Relaxed surfaces of Ta3C8Sc6Br (P-3m1)

Miller indices refer to the conventional cell with roughly a = 3.3 Å, c = 25.3 Å. A slab's termination, or an adsorbate's site, needn't be the most stable one. Unless it was free, the lattice is the bulk crystal's, which may come from another functional.

A (0001) slab (2 Br, 16 C, 12 Sc and 6 Ta atoms), relaxed in r2SCAN:
36
Lattice="3.2579 0 0 0 5.6428 0 0 0 40.1222" pbc="T T F"
Br 0 0.087 7.579
Sc 1.629 4.747 9.645
Sc 0 1.836 9.713
C 0 3.758 10.699
C 1.629 0.943 10.774
Sc 1.629 2.827 12.178
Sc 0 5.638 12.204
C 0 1.882 13.591
C 1.629 4.7 13.589
Ta 1.629 0.944 14.826
Ta 0 3.758 14.822
C 0 0 16.039
C 1.629 2.821 16.039
Sc 0 1.88 17.444
Sc 1.629 4.702 17.442
C 1.629 0.94 18.839
C 0 3.761 18.839
Ta 0 0 20.061
Ta 1.629 2.822 20.061
C 0 1.881 21.283
C 1.629 4.703 21.283
Sc 1.629 0.941 22.678
Sc 0 3.762 22.681
C 0 0.001 24.084
C 1.629 2.821 24.083
Ta 0 1.878 25.296
Ta 1.629 4.706 25.3
C 1.629 0.939 26.531
C 0 3.765 26.533
Sc 1.629 2.826 27.918
Sc 0 5.637 27.945
C 0 1.878 29.348
C 1.629 4.706 29.423
Sc 1.629 0.986 30.409
Sc 0 3.717 30.478
Br 1.629 2.734 32.543

A (01-13) slab (4 Br, 32 C, 24 Sc and 12 Ta atoms), relaxed in r2SCAN with the first 43 atoms held:
72
Lattice="3.2579 0 0 -1.6289 26.6046 0 0 0 29.6011" pbc="T T F"
Br 1.629 12.853 11.633
C 0 3.813 11.69
Sc 0 15.271 11.813
Sc 1.629 23.523 12.02
Ta 1.629 5.266 12.195
C 1.629 16.57 12.369
C 0 25.147 12.467
C 0 6.732 12.695
Sc 0 18.244 12.8
Ta 0 0 12.97
Sc 1.629 8.361 13.14
C 1.629 19.872 13.245
C 1.629 1.458 13.473
C 0 10.035 13.57
Ta 0 21.339 13.745
Sc 0 3.082 13.92
Sc 1.629 11.333 14.127
C 1.629 22.792 14.249
Br 0 13.751 14.307
C 1.629 4.71 14.365
Sc 1.629 16.169 14.488
Sc 0 24.42 14.695
Ta 0 6.163 14.87
C 0 17.467 15.044
C 1.629 26.045 15.142
C 1.629 7.63 15.37
Sc 1.629 19.142 15.474
Ta 1.629 0.898 15.645
Sc 0 9.258 15.815
C 0 20.77 15.92
C 0 2.355 16.148
C 1.629 10.933 16.245
Ta 1.629 22.237 16.42
Sc 1.629 3.98 16.595
Sc 0 12.231 16.802
C 0 23.689 16.924
C 0 5.608 17.04
Br 1.629 14.649 16.982
Sc 0 17.066 17.163
Sc 1.629 25.318 17.37
Ta 1.629 7.061 17.545
C 1.629 18.365 17.719
C 1.629 0.338 17.817
Sc 0 16.826 7.545
C 1.629 18.195 7.974
Ta 0 19.65 8.68
C 1.629 21.055 8.96
Sc 1.629 14.353 9.184
Sc 0 22.716 9.413
C 0 15.644 9.53
C 1.629 24.338 9.849
Sc 1.629 17.4 10.192
Ta 0 25.694 10.481
C 0 18.99 10.61
C 0 0.574 10.844
Ta 1.629 20.515 11.179
Sc 1.629 2.195 11.283
C 0 21.931 11.595
C 0 8.531 18.045
Ta 0 1.822 18.15
Sc 1.629 10.192 18.471
C 1.629 3.182 18.756
C 0 11.838 19.033
Sc 0 4.823 19.206
C 1.629 6.456 19.647
Sc 1.629 13.105 19.727
Ta 0 7.925 20.01
C 1.629 9.278 20.64
Br 0 15.308 20.561
Sc 0 10.791 21.167
C 1.629 12.423 21.906
Sc 0 13.551 22.537

A (01-13) slab (4 Br, 32 C, 24 Sc and 12 Ta atoms), relaxed in r2SCAN with the first 27 atoms held:
72
Lattice="3.2579 0 0 -1.6289 26.6046 0 0 0 25.4765" pbc="T T F"
Ta 0 4.368 10.745
C 0 15.672 10.92
C 1.629 24.249 11.017
C 1.629 5.835 11.245
Sc 1.629 17.346 11.35
Ta 0 25.707 11.52
Sc 0 7.463 11.69
C 0 18.975 11.795
C 0 0.56 12.023
C 1.629 9.137 12.121
Ta 1.629 20.441 12.295
Sc 1.629 2.184 12.47
Sc 0 10.436 12.677
C 0 21.894 12.8
C 0 3.813 12.915
Br 1.629 12.853 12.858
Sc 0 15.271 13.038
Sc 1.629 23.523 13.245
Ta 1.629 5.266 13.42
C 1.629 16.57 13.594
C 0 25.147 13.692
C 0 6.732 13.92
Sc 0 18.244 14.025
Ta 0 0 14.195
Sc 1.629 8.361 14.365
C 1.629 19.872 14.47
C 1.629 1.458 14.698
Br 1.629 12.265 5.821
Sc 0 13.809 7.232
C 0 2.35 7.724
C 0 20.476 7.784
Sc 1.629 21.873 7.966
C 1.629 14.977 8.079
Ta 1.629 3.524 8.251
C 0 23.472 8.431
C 0 4.986 8.63
Sc 0 16.583 8.652
Ta 1.629 24.802 9.037
Sc 1.629 6.573 9.051
C 1.629 18.118 9.207
C 0 26.216 9.418
C 0 8.121 9.463
Br 0 11.933 9.601
Ta 0 19.558 9.621
Sc 0 1.253 9.737
Sc 1.629 9.465 9.84
C 1.629 2.909 10.242
Sc 1.629 14.419 10.173
C 1.629 21.068 10.214
Sc 0 22.594 10.607
Ta 0 21.289 14.82
C 0 10.055 14.91
Sc 0 3.115 15.077
C 1.629 22.807 15.487
C 1.629 4.688 15.62
Sc 1.629 11.306 15.551
Sc 1.629 16.264 15.828
Ta 0 6.183 15.91
Sc 0 24.48 15.888
C 0 17.608 16.289
C 1.629 26.089 16.349
Br 0 13.753 16.369
C 1.629 7.543 16.548
Ta 1.629 0.901 16.653
Sc 1.629 19.101 16.66
Sc 0 9.066 17.039
C 0 20.857 17.18
C 0 2.335 17.338
Ta 1.629 22.093 17.336
Sc 1.629 3.752 17.657
C 1.629 10.756 17.738
Sc 0 11.839 18.446

A (01-12) slab (4 Br, 32 C, 24 Sc and 12 Ta atoms), relaxed in r2SCAN with the first 46 atoms held:
72
Lattice="3.2579 0 0 0 25.8457 0 0 0 30.7361" pbc="T T F"
Sc 0 15.309 11.668
C 1.629 1.398 11.889
C 0 21.921 12.116
C 1.629 16.543 12.356
Sc 0 2.967 12.502
Sc 1.629 23.495 12.728
C 0 9.919 12.874
Sc 0 18.164 12.957
C 1.629 4.541 13.113
C 0 25.064 13.34
Sc 1.629 11.153 13.561
C 1.629 19.737 13.568
Ta 0 5.934 13.765
Ta 1.629 0.616 13.991
Br 0 13.539 13.991
Ta 0 21.144 14.217
C 1.629 7.34 14.414
Sc 1.629 15.925 14.421
C 0 2.014 14.642
C 1.629 22.537 14.869
Sc 0 8.914 15.026
C 0 17.159 15.109
Sc 1.629 3.583 15.255
Sc 0 24.111 15.481
C 1.629 10.535 15.627
Sc 1.629 18.78 15.71
C 0 5.157 15.867
C 1.629 25.68 16.094
Sc 0 11.769 16.315
C 0 20.353 16.322
Ta 1.629 6.55 16.519
Ta 0 1.232 16.745
Br 1.629 14.155 16.745
Ta 1.629 21.76 16.971
C 0 7.956 17.168
Sc 0 16.541 17.175
C 1.629 2.63 17.396
C 0 23.153 17.623
Sc 1.629 9.53 17.779
C 1.629 17.775 17.862
Sc 0 4.199 18.008
Sc 1.629 24.727 18.234
C 0 11.151 18.38
C 1.629 5.773 18.62
C 0 0.45 18.847
Sc 1.629 12.385 19.068
Sc 0 17.422 7.517
C 1.629 18.709 8.123
Sc 1.629 14.858 8.775
Ta 0 20.038 9
C 0 16.054 9.377
C 1.629 21.395 9.432
Sc 0 22.975 10.048
Sc 1.629 17.629 10.249
Br 1.629 13.095 10.713
C 1.629 24.523 10.656
C 0 19.148 10.842
Ta 0 25.811 11.413
Ta 1.629 20.59 11.577
Ta 0 7.103 19.159
Ta 1.629 1.883 19.323
C 1.629 8.546 19.894
Br 0 14.599 20.023
C 0 3.17 20.081
Sc 0 10.065 20.487
Sc 1.629 4.718 20.688
C 0 6.299 21.304
C 1.629 11.64 21.359
Ta 1.629 7.656 21.736
Sc 0 12.836 21.961
C 0 8.985 22.613
Sc 1.629 10.271 23.219

A (01-12) slab (6 Br, 48 C, 36 Sc and 18 Ta atoms), relaxed in r2SCAN with the first 50 atoms held:
108
Lattice="3.2579 0 0 0 25.8457 0 0 0 36.2427" pbc="T T F"
C 1.629 7.34 14.414
Sc 1.629 15.925 14.421
C 0 2.014 14.642
C 1.629 22.537 14.869
Sc 0 8.914 15.026
C 0 17.159 15.109
Sc 1.629 3.583 15.255
Sc 0 24.111 15.481
C 1.629 10.535 15.627
Sc 1.629 18.78 15.71
C 0 5.157 15.867
C 1.629 25.68 16.094
Sc 0 11.769 16.315
C 0 20.353 16.322
Ta 1.629 6.55 16.519
Ta 0 1.232 16.745
Br 1.629 14.155 16.745
Ta 1.629 21.76 16.971
C 0 7.956 17.168
Sc 0 16.541 17.175
C 1.629 2.63 17.396
C 0 23.153 17.623
Sc 1.629 9.53 17.779
C 1.629 17.775 17.862
Sc 0 4.199 18.008
Sc 1.629 24.727 18.234
C 0 11.151 18.38
Sc 0 19.396 18.463
C 1.629 5.773 18.62
C 0 0.45 18.847
Sc 1.629 12.385 19.068
C 1.629 20.969 19.075
Ta 0 7.165 19.272
Ta 1.629 1.848 19.498
Br 0 14.771 19.498
Ta 0 22.376 19.724
C 1.629 8.572 19.921
Sc 1.629 17.157 19.928
C 0 3.246 20.149
C 1.629 23.769 20.376
Sc 0 10.146 20.533
C 0 18.391 20.616
Sc 1.629 4.815 20.762
Sc 0 25.343 20.988
C 1.629 11.767 21.134
Sc 1.629 20.012 21.217
C 0 6.389 21.373
C 1.629 1.066 21.6
Sc 0 13.001 21.821
C 0 21.585 21.828
Sc 0 17.645 7.43
C 1.629 18.889 8.097
Sc 1.629 15.034 8.549
Ta 0 20.181 9.029
C 0 16.192 9.214
C 1.629 21.516 9.486
Sc 0 23.077 10.122
Sc 1.629 17.736 10.197
Br 1.629 13.153 10.37
C 1.629 24.601 10.729
C 0 19.242 10.844
Sc 0 15.336 11.439
Ta 0 0.035 11.493
Ta 1.629 20.674 11.627
C 1.629 1.472 11.967
C 1.629 16.555 12.208
C 0 22.007 12.19
Sc 0 3.036 12.562
Sc 1.629 23.54 12.823
Sc 0 18.188 12.948
C 0 9.95 13.06
C 1.629 4.608 13.182
Sc 1.629 11.103 13.357
C 0 25.102 13.392
C 1.629 19.737 13.574
Br 0 13.593 13.655
Ta 0 5.918 13.938
Ta 1.629 0.674 14.079
Ta 0 21.162 14.29
Ta 1.629 7.764 21.953
Ta 0 2.406 22.164
Ta 1.629 23.007 22.305
Br 1.629 15.333 22.588
C 0 9.188 22.669
C 1.629 3.823 22.851
Sc 0 17.823 22.886
C 0 24.317 23.06
C 1.629 18.976 23.182
Sc 1.629 10.738 23.295
Sc 0 5.385 23.42
Sc 1.629 0.044 23.681
C 0 12.37 24.035
C 1.629 6.919 24.053
C 0 1.608 24.276
Ta 0 8.252 24.616
Ta 1.629 3.045 24.75
Sc 1.629 13.59 24.804
C 1.629 9.684 25.399
C 0 4.324 25.513
Br 0 15.773 25.873
Sc 0 11.189 26.046
Sc 1.629 5.849 26.121
C 0 7.41 26.757
C 1.629 12.734 27.029
Ta 1.629 8.745 27.214
Sc 0 13.892 27.693
C 0 10.037 28.145
Sc 1.629 11.281 28.813
